Relaxed point defects in Zn2P2O7 (C2/c)

Each is one defect in a periodic cell, named by the atoms that it adds and removes. Nearby atoms may have rearranged, and its site needn't be the most stable one. Unless it was free, the lattice is the bulk crystal's, which may come from another functional.

P in place of one O atom (O83P25Zn24, charge +5), loosely relaxed in r2SCAN:
132
Lattice="9.8245 4.1315 0.0301 -1.5796 8.2629 8.9935 -1.5796 -8.2629 8.9935" pbc="T T T"
O 4.358 1.176 1.087
O 9.074 3.916 1.441
O 1.242 1.281 1.622
P 7.518 4.06 1.914
P 0.724 -0.049 2.057
Zn 5.703 1.492 2.691
O 7.162 2.851 2.678
O 7.484 5.374 2.676
O 4.309 2.789 3.263
O 0.404 0.17 3.676
O 5.056 0.061 4.006
O 0.46 2.614 4.029
P 4.449 3.998 4.148
O 0.882 -2.78 4.227
P 1.413 1.324 4.421
Zn 8.385 5.647 4.418
O 7.29 7.138 4.722
Zn -0.585 -1.724 4.949
O 7.792 1.163 5.039
O 5.714 3.699 5.058
O 3.265 4.148 5.108
P 4.62 0.05 5.447
O 8.101 4.048 5.448
O 3.731 7.056 5.57
P 7.51 -0.157 5.654
P 7.505 8.192 5.821
O 3.85 -1.16 5.872
Zn 2.362 -2.579 6.008
O 0.86 1.184 5.991
O 4.108 1.368 5.997
Zn 2.26 5.69 6.072
P 6.74 4.017 6.216
O 0.864 -1.247 6.346
O 6.048 -0.077 6.358
Zn 2.812 2.765 6.458
O -1.118 3.404 6.634
O 6.283 8.236 6.726
O 1.307 3.973 6.835
O 1.167 -4.098 6.857
O 8.453 -0.443 6.887
O 6.419 5.321 6.862
O 6.744 -2.833 7.136
P 0.715 0.019 7.153
O 6.776 2.822 7.167
Zn 5.037 6.704 7.205
P -0.061 -4.107 7.743
P 0.02 3.872 7.669
Zn 5.255 -1.674 7.822
O 3.502 5.486 7.755
O 3.739 -2.904 7.868
O -0.554 0.161 7.926
Zn 5.342 1.667 7.907
O 1.951 0.255 8.054
O 3.892 3.03 8.086
O -0.348 5.186 8.282
O -0.327 -2.783 8.392
O 4.193 8.169 8.411
Zn 8.078 10.595 8.416
Zn 8.267 -2.423 8.531
O 4.344 0.029 8.48
O 1.705 7.811 8.476
O -0.039 -5.28 8.725
O 0.161 2.724 8.661
P 3.718 -4.128 8.762
Zn 8.111 2.648 8.795
P 3.621 4.375 8.787
P 3.022 0.058 9.257
O 6.77 1.151 9.312
P 2.995 8.113 9.339
O 6.583 9.626 9.305
O 6.738 -1.361 9.362
Zn -1.365 1.624 9.383
O 5.153 -4.022 9.565
O 4.919 4.726 9.59
O 7.129 7.158 9.611
O 2.558 -4.116 9.743
O 2.423 4.259 9.699
O 7.31 4.132 9.863
O 2.844 -1.22 10.015
O 2.878 1.312 10.099
P 6.613 -0.077 10.195
Zn 1.337 -5.731 10.264
O 3.044 6.962 10.332
P 6.7 8.435 10.272
Zn 1.365 2.641 10.491
P 5.989 4.208 10.659
Zn 1.657 -2.611 10.805
O -0.08 6.992 10.827
O -0.029 1.164 10.883
Zn 1.554 5.737 10.88
O 5.359 -0.043 11.046
O 5.393 8.291 11.063
O 0.251 -1.342 11.194
O 7.817 -0.078 11.236
O 5.612 2.882 11.228
O 7.788 8.916 11.334
O 0.389 4.168 11.399
O 0.455 -4.305 11.455
Zn 4.205 1.632 11.695
O 5.985 5.36 11.654
P -0.085 -0.029 11.84
Zn 4.459 6.699 11.947
Zn 4.363 -1.445 12.115
P -0.833 -4.205 12.214
P -0.869 4.288 12.27
O 3.068 -2.962 12.356
O 2.858 2.924 12.358
O 2.891 5.452 12.472
O -1.441 -0.114 12.552
O 3.397 0.136 12.84
O 0.914 0.354 13.018
O -1.219 3 12.955
O -0.926 -3.121 13.218
Zn 7.328 5.652 13.159
P 2.826 4.138 13.251
O 5.851 6.914 13.75
Zn -2.15 -1.565 13.786
P 2.24 0.138 13.841
O 1.614 4.094 14.181
O 4.093 4.166 14.201
O 6.291 1.264 14.259
O 6.551 4.181 14.448
O 2.32 1.31 14.801
P 5.258 4.171 15.242
O -0.812 -1.265 15.338
Zn 0.819 2.56 15.301
O -0.582 1.241 15.694
O 5.078 2.94 16.129
P -0.888 -0.084 16.313
Zn 3.643 1.5 16.558
O -2.258 -0.061 17.047
O 2.18 2.847 16.966

P in place of one O atom (O83P25Zn24, charge -1), loosely relaxed in r2SCAN:
132
Lattice="9.8245 4.1315 0.0301 -1.5796 8.2629 8.9935 -1.5796 -8.2629 8.9935" pbc="T T T"
O 8.833 4.104 0.91
O 4.424 1.204 1.065
Zn 2.873 2.647 1.559
P 7.495 4.203 1.642
O 1.599 1.028 1.762
O 7.044 2.93 2.269
Zn 5.715 1.572 2.625
O 7.474 5.365 2.627
P 1.47 -0.17 2.709
O 4.217 2.845 3.219
O 0.134 -0.298 3.42
O 4.676 5.321 3.441
O 2.533 0.098 3.874
O 5.03 0.082 3.852
P 0.739 2.59 4.136
P 4.435 4.011 4.177
Zn 8.676 5.63 4.22
O 0.921 -2.877 4.291
Zn -0.524 -1.564 4.848
P 3.814 0.073 4.777
O 7.264 7.012 4.778
O 5.768 3.588 4.927
O 7.98 1.149 5.202
O 3.357 4.168 5.222
O 8.087 4.149 5.453
O 3.719 -1.241 5.555
O 3.813 1.286 5.686
P 7.523 -0.151 5.785
P 7.5 8.123 5.794
Zn 2.167 2.562 5.948
Zn 2.185 -2.618 5.967
Zn 2.166 5.667 5.996
P 6.716 4.035 6.129
O 0.794 -1.17 6.397
O 6.237 -0.008 6.606
O 6.234 8.249 6.648
O 6.324 -2.917 6.836
O 8.62 -0.733 6.803
O 6.247 5.302 6.755
O 8.607 7.562 6.803
O 1.197 -4.18 6.916
O 1.198 4.136 6.979
Zn 4.983 -1.548 7.122
O 1.374 1.194 7.118
O 6.691 2.859 7.099
Zn 4.958 6.72 7.122
P 0.781 -0.103 7.493
Zn 5.166 1.531 7.471
O 3.487 -2.814 7.691
O 3.469 5.489 7.723
P -0.075 -4.287 7.76
P -0.094 4.007 7.77
O 3.843 2.976 7.902
O -0.6 0.004 8.147
O -0.494 -2.959 8.308
O 4.175 -0.08 8.319
O -0.525 5.318 8.348
O 4.202 8.196 8.368
O 1.726 7.806 8.532
O 1.73 -0.708 8.645
P 3.623 4.276 8.628
P 3.616 -3.967 8.671
Zn 7.985 2.573 8.658
Zn 8.036 10.88 8.712
O 0.073 -5.387 8.808
O 0.023 2.894 8.807
P 3.059 -0.197 9.347
O 6.59 1.284 9.272
P 3.036 8.131 9.347
O 6.591 9.565 9.268
Zn -1.372 -6.703 9.377
Zn -1.374 1.557 9.356
O 4.924 -3.605 9.474
O 4.92 4.652 9.474
O 2.462 -4.049 9.648
O 2.472 4.179 9.633
O 7.169 -1.132 9.749
O 7.12 7.119 9.67
O 7.273 4.101 9.91
O 2.817 1.135 10.048
O 3.307 -1.327 10.332
P 6.751 0.189 10.318
O 3.166 6.967 10.315
P 6.735 8.433 10.282
Zn 1.384 2.612 10.389
P 5.925 4.219 10.625
Zn 1.774 -2.498 10.85
Zn 1.72 5.624 10.823
O -0.079 1.311 10.928
O 0.254 6.845 10.955
O 5.467 0.087 11.144
O 5.461 8.336 11.12
O 0.467 -1.095 11.232
O 0.458 -3.875 11.299
O -1.981 -3.388 11.327
O 5.489 2.958 11.292
O -1.957 4.817 11.262
O 0.436 4.113 11.434
Zn 4.173 1.565 11.611
O 5.925 5.401 11.596
P -0.057 0.128 11.891
Zn 4.497 6.774 12.034
Zn 4.498 -1.462 12.084
O 2.715 2.809 12.206
P -0.746 -3.845 12.267
P -0.833 4.262 12.265
O 3.026 5.303 12.427
O -1.418 -0.022 12.574
O 3.375 0.124 12.843
O -1.281 2.974 12.888
O 0.911 0.582 13.079
O -0.604 -2.654 13.236
P 2.834 3.979 13.164
Zn 7.22 5.687 13.169
O 5.779 6.992 13.753
Zn -2.148 -1.525 13.85
P 2.241 0.212 13.852
O 4.15 3.681 13.988
O 1.676 4.048 14.149
O 6.369 1.158 14.184
O 6.501 4.197 14.419
O 2.043 -1.121 14.566
O 2.412 1.365 14.822
P 5.162 4.084 15.152
O -0.86 -1.217 15.42
Zn 0.914 2.592 15.394
O -0.426 1.231 15.715
O 5.155 2.893 16.103
P -0.871 -0.029 16.375
Zn 3.713 1.529 16.594
O 2.257 2.965 16.951
O -2.224 0.089 17.071

P in place of one O atom (O83P25Zn24, charge -3), loosely relaxed in r2SCAN:
132
Lattice="9.8245 4.1315 0.0301 -1.5796 8.2629 8.9935 -1.5796 -8.2629 8.9935" pbc="T T T"
O 8.824 4.018 0.788
O 4.903 1.274 1.091
P 1.873 0.922 1.571
P 7.663 3.993 1.741
Zn 3.279 2.594 1.77
O 7.507 5.283 2.554
O 7.631 2.799 2.703
Zn 6.075 1.472 2.943
O 4.575 2.826 3.326
P 1.645 0.007 3.359
O 4.586 5.326 3.448
O 2.254 -1.385 3.473
O 0.18 -0.024 3.827
O 0.295 2.974 3.818
O 4.889 0.038 3.918
Zn 8.797 5.681 4.127
P 4.472 4.041 4.24
O 0.403 -3.008 4.256
O 2.5 0.778 4.512
Zn 8.835 2.55 4.467
O 7.242 6.847 4.636
O 7.3 1.257 4.803
P 3.898 0.22 5.052
O 3.231 4.016 5.12
O 5.695 3.88 5.194
Zn 2.03 -2.44 5.428
O 8.088 4.2 5.476
P 7.397 -0.026 5.638
P 7.507 7.985 5.633
O 3.661 -1.084 5.811
O 4.23 1.399 5.962
Zn 2.217 5.634 5.986
O 0.729 -1.17 6.337
P 6.81 4.114 6.292
O -1.067 -4.011 6.365
Zn 2.599 2.568 6.443
O -1.115 3.155 6.435
O 6.313 8.154 6.556
O 6.352 -2.965 6.694
O 6.305 -0.111 6.701
O 1.221 4.015 6.844
O 1.32 -3.951 6.879
O 1.314 1.224 6.975
O 6.474 5.346 7.07
Zn 5.047 -1.625 7.217
O 6.809 2.862 7.158
Zn 5.038 6.669 7.181
P 0.783 -0.103 7.397
P -0.165 3.928 7.494
P -0.031 -4.053 7.595
O -0.815 5.261 7.61
Zn 5.404 9.737 7.623
Zn 5.348 1.496 7.672
O 3.485 5.428 7.677
O 3.909 2.982 8.015
O 3.87 -2.871 8.126
O -0.564 0.054 8.123
O 1.959 8.4 8.233
O -0.208 -5.353 8.303
O 4.235 -0.093 8.446
O 4.365 8.097 8.366
O -0.308 -2.846 8.47
O 1.778 -0.662 8.535
O -0.111 3.032 8.73
P 3.583 4.305 8.71
P 3.652 -4.178 8.801
Zn 8.11 2.596 8.769
Zn -0.99 6.594 9.127
Zn -1.411 1.56 9.244
Zn -1.399 -6.683 9.253
O 6.631 1.287 9.254
P 3.145 8.255 9.291
O 6.556 9.474 9.295
P 3.034 -0.194 9.368
O 6.914 6.951 9.448
O 2.352 -4.149 9.623
O 7.048 -1.173 9.647
O 2.394 4.194 9.613
O 4.859 4.733 9.552
O 4.752 -4.436 9.912
O 7.236 4.082 9.897
O 2.763 1.138 10.057
O 2.905 7.029 10.156
P 6.624 8.245 10.161
P 6.726 0.148 10.268
O 3.164 -1.337 10.375
Zn 1.307 2.756 10.483
Zn 0.893 6.17 10.467
P 5.906 4.214 10.643
Zn 1.608 -2.586 10.732
O -0.091 1.26 10.85
O 0.265 -1.207 11.032
O 5.461 0.08 11.116
O 5.41 8.125 11.099
O 7.811 8.572 11.15
O -1.932 -3.453 11.199
O 5.433 2.925 11.223
O 0.467 -4.06 11.467
Zn 4.108 1.573 11.619
O 0.372 4.18 11.572
O 5.94 5.354 11.647
P -0.109 0.038 11.783
Zn 4.316 6.686 11.917
Zn 4.471 -1.538 11.971
P -0.838 -3.977 12.248
O 2.618 2.821 12.186
P -0.976 4.108 12.254
O 3.099 5.304 12.425
O -1.42 -0.11 12.538
O 3.451 0.112 12.851
O 0.976 0.347 12.906
O -1.238 2.779 12.887
P 2.813 4.014 13.119
O -0.716 -2.861 13.283
Zn 7.211 5.581 13.261
O 5.836 7.011 13.747
P 2.26 0.129 13.804
O 4.082 3.565 13.95
Zn -2.152 -1.649 13.992
O 6.361 0.99 13.959
O 1.654 4.169 14.112
O 6.459 4.037 14.336
O 2.144 -1.216 14.524
O 2.301 1.292 14.765
P 5.12 3.967 15.105
O -0.654 -1.153 15.336
O -0.591 1.348 15.284
Zn 0.854 2.68 15.298
O 5.096 2.819 16.056
P -0.806 0.14 16.16
O -2.148 0.104 16.852
O 2.163 2.882 16.866

P in place of one O atom (O83P25Zn24, charge +2, atomic moments summing to 0.6 μB), loosely relaxed in r2SCAN:
132
Lattice="9.8245 4.1315 0.0301 -1.5796 8.2629 8.9935 -1.5796 -8.2629 8.9935" pbc="T T T"
O 8.915 4.119 0.923
O 4.326 1.154 1.033
P 7.558 4.189 1.632
O 7.079 2.933 2.271
O 1.402 1.532 2.6
Zn 5.721 1.557 2.609
O 7.522 5.372 2.611
P 1.443 -0.076 3.04
O 4.214 2.804 3.164
O 4.655 5.289 3.46
O 0.066 -0.297 3.597
O 4.933 0.066 3.822
P 0.725 2.465 3.814
P 4.388 3.954 4.146
O 2.42 0.052 4.244
O 0.945 -2.818 4.272
Zn 8.552 5.458 4.3
O 7.407 7.012 4.72
P 3.88 0.04 4.913
Zn -0.552 -1.676 5
O 5.67 3.551 4.982
O 3.203 4.053 5.106
O 7.952 1.083 5.202
O 8.028 4.05 5.482
O 3.836 -1.265 5.682
P 7.514 -0.219 5.789
O 3.926 1.282 5.78
P 7.54 8.126 5.771
Zn 2.227 -2.634 6.044
Zn 2.221 5.648 6.02
P 6.65 4.007 6.157
Zn 2.488 2.566 6.414
O 0.781 -1.293 6.491
O 6.26 -0.067 6.644
O 6.269 8.206 6.607
O -1.16 3.424 6.721
O 6.245 5.316 6.729
O -1.182 -4.936 6.755
O 1.196 1.163 6.776
O 1.215 4.076 6.878
O 1.209 -4.219 7.001
O 6.62 -2.894 7.117
O 6.646 2.857 7.143
Zn 4.973 6.725 7.143
Zn 5.086 -1.585 7.273
P 0.746 -0.09 7.441
Zn 5.23 1.501 7.536
O 3.568 -2.826 7.687
P -0.048 3.967 7.746
O 3.511 5.447 7.723
P -0.094 -4.339 7.782
O 3.787 2.947 7.939
O -0.618 0.024 8.119
O -0.439 5.284 8.342
O -0.564 -3.039 8.351
O 4.201 -0.05 8.364
O 1.758 7.711 8.444
O 4.219 8.195 8.377
O 1.737 -0.498 8.627
P 3.687 -3.984 8.659
Zn 8.068 -2.573 8.712
Zn 8.003 2.6 8.662
P 3.621 4.272 8.683
Zn 8.063 10.817 8.711
O -0.021 -5.487 8.823
O 0.095 2.839 8.759
O 6.512 1.331 9.214
O 6.597 9.554 9.245
P 3.021 8.089 9.307
P 3.073 -0.114 9.378
Zn -1.351 1.556 9.388
O 4.992 -3.62 9.46
O 6.979 -1.15 9.515
O 4.937 4.541 9.502
O 2.526 -4.017 9.638
O 2.449 4.213 9.652
O 7.17 7.132 9.717
O 7.307 4.089 9.937
O 2.875 1.207 10.112
Zn 1.453 -5.59 10.246
P 6.646 0.159 10.162
O 3.276 -1.288 10.325
O 3.155 6.938 10.286
P 6.736 8.446 10.289
Zn 1.392 2.649 10.454
P 5.966 4.183 10.668
Zn 1.654 5.719 10.838
Zn 1.828 -2.478 10.857
O -0.018 1.266 10.92
O 0.369 7.342 10.933
O 5.473 0.072 11.119
O 7.872 0.646 11.116
O 5.444 8.341 11.109
O 0.508 -3.93 11.184
O 0.427 -1.186 11.288
O 7.843 9.025 11.301
O 5.596 2.928 11.389
O 0.419 4.225 11.375
O 5.925 5.399 11.592
Zn 4.218 1.595 11.696
P -0.027 0.097 11.902
P -0.748 -3.813 12.002
Zn 4.482 6.759 12.02
Zn 4.504 -1.481 12.064
P -0.842 4.324 12.246
O 2.811 2.878 12.305
O 2.934 5.391 12.45
O -1.386 -0.024 12.596
O -1.259 3.017 12.845
O 3.439 0.093 12.871
O 0.97 0.555 13.058
Zn 7.251 5.711 13.122
O -0.753 -2.891 13.181
P 2.811 4.081 13.223
Zn -2.172 -1.512 13.808
O 5.748 6.931 13.759
P 2.281 0.182 13.858
O 6.368 1.168 14.155
O 4.079 4.01 14.172
O 1.602 4.06 14.15
O 6.521 4.215 14.415
O 2.064 -1.155 14.565
O 2.438 1.34 14.828
P 5.238 4.13 15.231
O -0.832 -1.264 15.328
Zn 0.917 2.563 15.36
O -0.419 1.198 15.688
O 5.175 2.881 16.095
P -0.842 -0.089 16.307
Zn 3.737 1.505 16.557
O -2.188 0.011 17.034
O 2.276 2.938 16.957

P in place of one O atom (O83P25Zn24, charge +4, atomic moments summing to 0.7 μB), loosely relaxed in r2SCAN:
132
Lattice="9.8245 4.1315 0.0301 -1.5796 8.2629 8.9935 -1.5796 -8.2629 8.9935" pbc="T T T"
O 4.34 1.196 1.093
O 9.003 3.894 1.211
O 1.123 1.251 1.656
P 7.506 4.047 1.809
P 0.6 -0.097 2.098
O 7.132 2.844 2.583
O 7.483 5.35 2.589
Zn 5.689 1.504 2.696
O 4.286 2.801 3.319
O 0.038 -0.072 3.531
O 5.1 0.07 4.014
O 0.526 2.667 4.089
P 4.491 4.043 4.149
O 0.907 -2.827 4.246
Zn 8.533 5.51 4.285
O 7.383 7.002 4.74
Zn -0.564 -1.646 4.798
P 1.6 1.643 4.838
O 5.76 3.744 5.041
O 7.836 1.181 5.079
O 3.342 4.286 5.129
P 4.682 0.059 5.464
O 8.105 4.065 5.53
O 3.729 7.073 5.582
P 7.562 -0.158 5.654
P 7.532 8.128 5.784
O 3.831 -1.103 5.86
Zn 2.341 -2.553 5.994
O 4.272 1.406 6.032
O 0.64 1.216 6.117
Zn 2.245 5.735 6.093
P 6.747 4.034 6.251
O 0.841 -1.235 6.362
O 6.099 -0.152 6.356
Zn 2.901 2.856 6.41
O -1.108 3.437 6.668
O 6.284 8.208 6.656
O 1.181 -4.102 6.869
O 8.491 -0.477 6.885
O 1.314 4.034 6.869
O 6.385 5.31 6.931
O 6.743 -2.865 7.155
P 0.665 0.012 7.189
O 6.749 2.827 7.193
Zn 5.037 6.714 7.21
P 0.027 3.907 7.696
P -0.047 -4.139 7.752
O 3.7 -2.892 7.824
Zn 5.263 -1.69 7.835
O 3.5 5.52 7.788
Zn 5.324 1.676 7.916
O -0.558 0.093 8.05
O 1.951 0.291 8.026
O 3.868 3.057 8.09
O -0.355 5.21 8.324
O -0.333 -2.833 8.429
O 1.709 7.848 8.449
O 4.192 8.196 8.414
O 4.345 0.027 8.481
Zn 8.075 10.638 8.486
O -0.014 -5.323 8.724
P 3.666 -4.125 8.71
Zn 8.279 -2.474 8.679
O 0.16 2.745 8.676
Zn 8.109 2.624 8.796
P 3.607 4.397 8.806
P 3.005 0.058 9.231
O 6.763 1.16 9.348
P 2.984 8.136 9.334
O 6.585 9.577 9.286
O 6.746 -1.346 9.362
Zn -1.366 1.603 9.384
O 5.09 -4.011 9.497
O 4.907 4.713 9.615
O 7.126 7.124 9.636
O 2.517 -4.129 9.702
O 2.41 4.288 9.717
O 7.296 4.111 9.893
O 2.805 -1.224 9.964
O 2.875 1.307 10.094
P 6.619 -0.078 10.217
Zn 1.267 -5.77 10.289
O 3.021 6.984 10.324
P 6.699 8.411 10.278
Zn 1.365 2.648 10.467
P 5.979 4.194 10.682
Zn 1.663 -2.617 10.786
O -0.141 6.991 10.754
O -0.025 1.161 10.88
Zn 1.494 5.789 10.877
O 5.358 -0.056 11.058
O 5.385 8.281 11.059
O 0.262 -1.343 11.193
O 7.81 -0.102 11.278
O 5.595 2.873 11.262
O 0.459 -4.293 11.449
O 0.393 4.166 11.383
O 7.78 8.889 11.354
Zn 4.188 1.605 11.697
O 5.975 5.347 11.676
P -0.073 -0.032 11.836
Zn 4.462 6.7 11.95
P -0.816 -4.194 12.238
Zn 4.456 -1.478 12.165
O 3.118 -2.956 12.3
P -0.853 4.263 12.273
O 2.862 2.929 12.353
O 2.895 5.459 12.459
O -1.419 -0.119 12.565
O 3.429 0.105 12.847
O -1.177 2.957 12.939
O 0.948 0.362 12.994
O -0.885 -3.072 13.204
P 2.829 4.147 13.24
Zn 7.344 5.632 13.167
O 5.913 6.932 13.722
Zn -2.172 -1.586 13.783
P 2.261 0.139 13.833
O 6.295 1.179 14.152
O 1.612 4.113 14.161
O 4.083 4.166 14.209
O 6.539 4.16 14.433
O 2.342 1.325 14.774
P 5.256 4.156 15.247
O -0.827 -1.256 15.326
Zn 0.819 2.58 15.255
O -0.568 1.245 15.634
O 5.096 2.9 16.104
P -0.892 -0.061 16.284
Zn 3.647 1.496 16.522
O 2.15 2.85 16.913
O -2.254 -0.037 17.008

P in place of one O atom (O83P25Zn24, charge -2, atomic moments summing to 0.6 μB), loosely relaxed in r2SCAN:
132
Lattice="9.8245 4.1315 0.0301 -1.5796 8.2629 8.9935 -1.5796 -8.2629 8.9935" pbc="T T T"
O 8.846 3.986 0.831
O 4.876 1.266 1.065
P 1.844 0.776 1.516
Zn 3.252 2.505 1.681
P 7.656 3.986 1.761
O 7.52 5.289 2.564
O 7.591 2.806 2.73
Zn 6.051 1.471 2.919
O 4.519 2.792 3.3
P 1.632 -0.058 3.373
O 4.586 5.298 3.436
O 2.265 -1.433 3.473
O 0.179 -0.059 3.85
O 0.315 2.918 3.815
O 4.904 0.035 3.942
P 4.453 4.005 4.221
Zn 8.788 5.663 4.166
O 0.423 -3.015 4.273
O 2.503 0.763 4.459
Zn 8.836 2.538 4.532
O 7.302 6.9 4.676
O 7.331 1.241 4.829
P 3.89 0.223 5.057
O 3.227 3.999 5.124
O 5.699 3.836 5.15
Zn 2.034 -2.461 5.497
O 8.074 4.202 5.489
P 7.403 -0.041 5.658
P 7.522 8.043 5.68
O 3.639 -1.078 5.815
O 4.191 1.404 5.972
Zn 2.219 5.624 5.959
O 0.697 -1.198 6.343
P 6.778 4.106 6.278
O -1.057 -4.112 6.382
Zn 2.561 2.575 6.466
O 6.285 8.199 6.544
O -1.146 3.278 6.576
O 6.299 -0.11 6.703
O 1.326 -3.973 6.886
O 1.27 1.21 6.904
O 1.207 4.055 6.885
O 6.426 5.343 7.037
Zn 5.033 6.687 7.145
Zn 5.037 -1.618 7.232
O 6.777 2.862 7.157
P 0.758 -0.106 7.384
P -0.02 -4.078 7.612
P -0.132 3.964 7.626
Zn 5.391 9.765 7.607
Zn 5.327 1.505 7.68
O 3.476 5.446 7.67
O -0.703 5.3 7.96
O 3.84 -2.869 8.104
O -0.58 0.051 8.122
O 3.848 2.993 8.061
O 1.939 8.462 8.185
O 4.343 8.095 8.33
O -0.156 -5.371 8.353
O -0.326 -2.864 8.458
O 1.774 -0.641 8.515
O 4.232 -0.087 8.45
P 3.562 4.345 8.72
P 3.654 -4.179 8.786
Zn 8.1 2.592 8.755
O -0.038 2.962 8.775
Zn -0.863 6.859 9.222
P 3.13 8.257 9.243
Zn -1.426 -6.625 9.276
O 6.625 1.29 9.262
Zn -1.421 1.553 9.274
O 6.434 9.503 9.294
P 3.025 -0.196 9.366
O 6.971 7.009 9.487
O 2.358 -4.181 9.615
O 7.011 -1.175 9.618
O 2.354 4.278 9.63
O 4.835 4.756 9.57
O 4.773 -4.403 9.886
O 7.216 4.084 9.877
O 2.754 1.138 10.057
O 2.869 7.032 10.09
P 6.602 8.299 10.164
P 6.716 0.145 10.267
O 3.156 -1.338 10.37
Zn 1.308 2.708 10.459
P 5.896 4.215 10.641
Zn 1.211 6 10.628
Zn 1.64 -2.637 10.753
O -0.076 1.208 10.833
O 0.276 -1.266 11.029
O 5.46 0.076 11.125
O 5.412 8.118 11.129
O 7.797 8.759 11.119
O -1.926 -3.502 11.197
O 5.42 2.925 11.214
O 0.47 -4.149 11.435
O 0.354 4.244 11.479
Zn 4.102 1.571 11.609
O 5.97 5.338 11.66
P -0.093 -0.01 11.762
Zn 4.482 -1.534 11.996
O 2.601 2.84 12.149
Zn 4.468 6.676 12.132
P -0.822 -4.032 12.236
P -0.996 4.175 12.191
O 3.089 5.322 12.365
O -1.411 -0.142 12.518
O -1.27 2.807 12.721
O 3.461 0.11 12.847
O 0.981 0.318 12.885
P 2.814 4.028 13.085
O -0.691 -2.905 13.258
Zn 7.269 5.586 13.263
P 2.26 0.122 13.79
O 5.832 6.995 13.752
Zn -2.118 -1.609 13.893
O 4.089 3.587 13.9
O 6.403 1.05 14.033
O 1.652 4.179 14.076
O 6.467 4.065 14.317
O 2.146 -1.224 14.509
O 2.279 1.293 14.739
P 5.124 3.984 15.075
O -0.633 1.363 15.212
O -0.661 -1.15 15.307
Zn 0.863 2.677 15.273
O 4.751 5.312 15.651
O 5.098 2.838 16.025
P -0.813 0.157 16.104
O -2.146 0.12 16.828
O 2.173 2.883 16.847

P in place of one Zn atom (O84P25Zn23, charge +3), loosely relaxed in r2SCAN:
132
Lattice="9.8245 4.1315 0.0301 -1.5796 8.2629 8.9935 -1.5796 -8.2629 8.9935" pbc="T T T"
O 8.825 4.097 0.913
O 4.381 1.148 1.045
P 7.474 4.216 1.611
O 1.452 1.271 1.875
O 6.996 2.96 2.259
Zn 5.73 1.548 2.563
O 7.427 5.386 2.605
P 1.42 0.078 2.815
O 4.197 2.697 3.259
O 0.079 -0.051 3.537
O 4.381 5.198 3.72
O 4.921 0.21 3.959
O 2.405 0.509 4.023
O 0.341 2.935 3.959
Zn 8.762 5.673 4.112
O 0.855 -2.829 4.308
P 4.348 3.795 4.255
O 7.348 6.955 4.743
Zn -0.622 -1.533 4.782
P 3.695 0.209 4.828
O 7.879 1.179 5.113
O 5.582 3.488 5.146
O 3.078 3.689 5.32
O 7.984 4.135 5.393
O 3.559 -1.055 5.641
O 3.664 7.094 5.612
P 7.489 -0.144 5.692
P 7.569 8.074 5.753
O 3.677 1.469 5.851
Zn 2.174 5.758 5.916
Zn 2.14 -2.622 5.954
P 6.696 4.025 6.194
O 0.867 -0.964 6.274
O 6.184 -0.055 6.509
P 2.586 2.593 6.48
O -1.06 3.3 6.648
O 8.585 -0.661 6.732
O 6.355 8.209 6.666
O 6.329 -2.915 6.825
O 1.503 1.439 6.79
O 1.404 3.766 6.831
O 6.244 5.294 6.82
O 1.186 -4.177 6.858
Zn 4.955 -1.595 7.113
Zn 5.028 6.754 7.143
O 6.742 2.87 7.198
P 0.863 0.056 7.37
O 3.474 5.406 7.644
P -0.095 -4.244 7.686
O 3.423 -2.78 7.7
Zn 5.584 1.337 7.733
O 3.524 2.891 7.749
P -0.007 3.826 7.692
O -0.493 0.275 7.98
O -0.281 5.222 8.107
O -0.436 -2.874 8.211
O 4.287 -0.07 8.398
O 4.237 8.172 8.369
O 1.824 -0.393 8.512
O 1.767 7.705 8.493
P 3.529 4.294 8.649
Zn 8.082 10.81 8.624
O 0.002 -5.335 8.747
P 3.594 -3.949 8.665
Zn 8.136 2.637 8.707
O 0.158 2.793 8.771
O 6.648 9.573 9.228
Zn -1.421 -6.72 9.276
O 6.712 1.297 9.343
O 4.916 4.256 9.325
P 3.05 8.083 9.325
O 4.907 -3.575 9.445
P 3.132 -0.125 9.398
Zn -1.349 1.591 9.437
O 2.405 4.202 9.629
O 2.449 -4.043 9.679
O 7.147 -1.154 9.737
O 7.194 7.154 9.683
O 7.312 4.089 9.853
O 2.931 1.22 10.081
O 3.185 -1.311 10.345
O 3.191 6.915 10.301
P 6.752 8.46 10.272
Zn 1.315 -5.648 10.352
P 6.779 0.15 10.361
Zn 1.394 2.614 10.61
P 5.967 4.127 10.593
Zn 1.69 -2.621 10.927
O -0.022 1.23 10.925
Zn 1.672 5.724 10.948
O 5.471 0.08 11.143
O 5.448 8.34 11.07
O 0.369 -1.228 11.195
O 0.318 7.083 11.173
O 5.617 2.895 11.349
O 7.839 9.027 11.3
O -1.95 -3.459 11.364
O 0.406 4.209 11.425
O 5.871 5.383 11.438
O 0.438 -4.144 11.471
Zn 4.229 1.583 11.72
P -0.062 0.03 11.876
Zn 4.487 6.78 12.019
Zn 4.497 -1.474 12.063
O 2.728 2.854 12.205
P -0.819 -4.029 12.331
P -0.875 4.313 12.267
O -1.431 -0.068 12.549
O 3.014 5.361 12.48
O -1.297 2.989 12.827
O 3.416 0.071 12.869
O 0.93 0.439 13.058
Zn 7.207 5.68 13.109
P 2.839 4.016 13.19
O -0.635 -2.895 13.352
O 5.758 6.991 13.664
Zn -2.158 -1.536 13.821
P 2.261 0.158 13.859
O 4.156 3.683 13.978
O 6.431 1.108 14.154
O 1.67 4.069 14.16
O 6.514 4.214 14.396
O 2.411 1.328 14.81
P 5.179 4.09 15.136
O -0.838 -1.214 15.362
Zn 0.914 2.585 15.39
O -0.413 1.227 15.768
O 5.182 2.881 16.069
P -0.841 -0.062 16.368
Zn 3.727 1.535 16.555
O 2.228 2.98 16.949
O -2.183 0.008 17.105
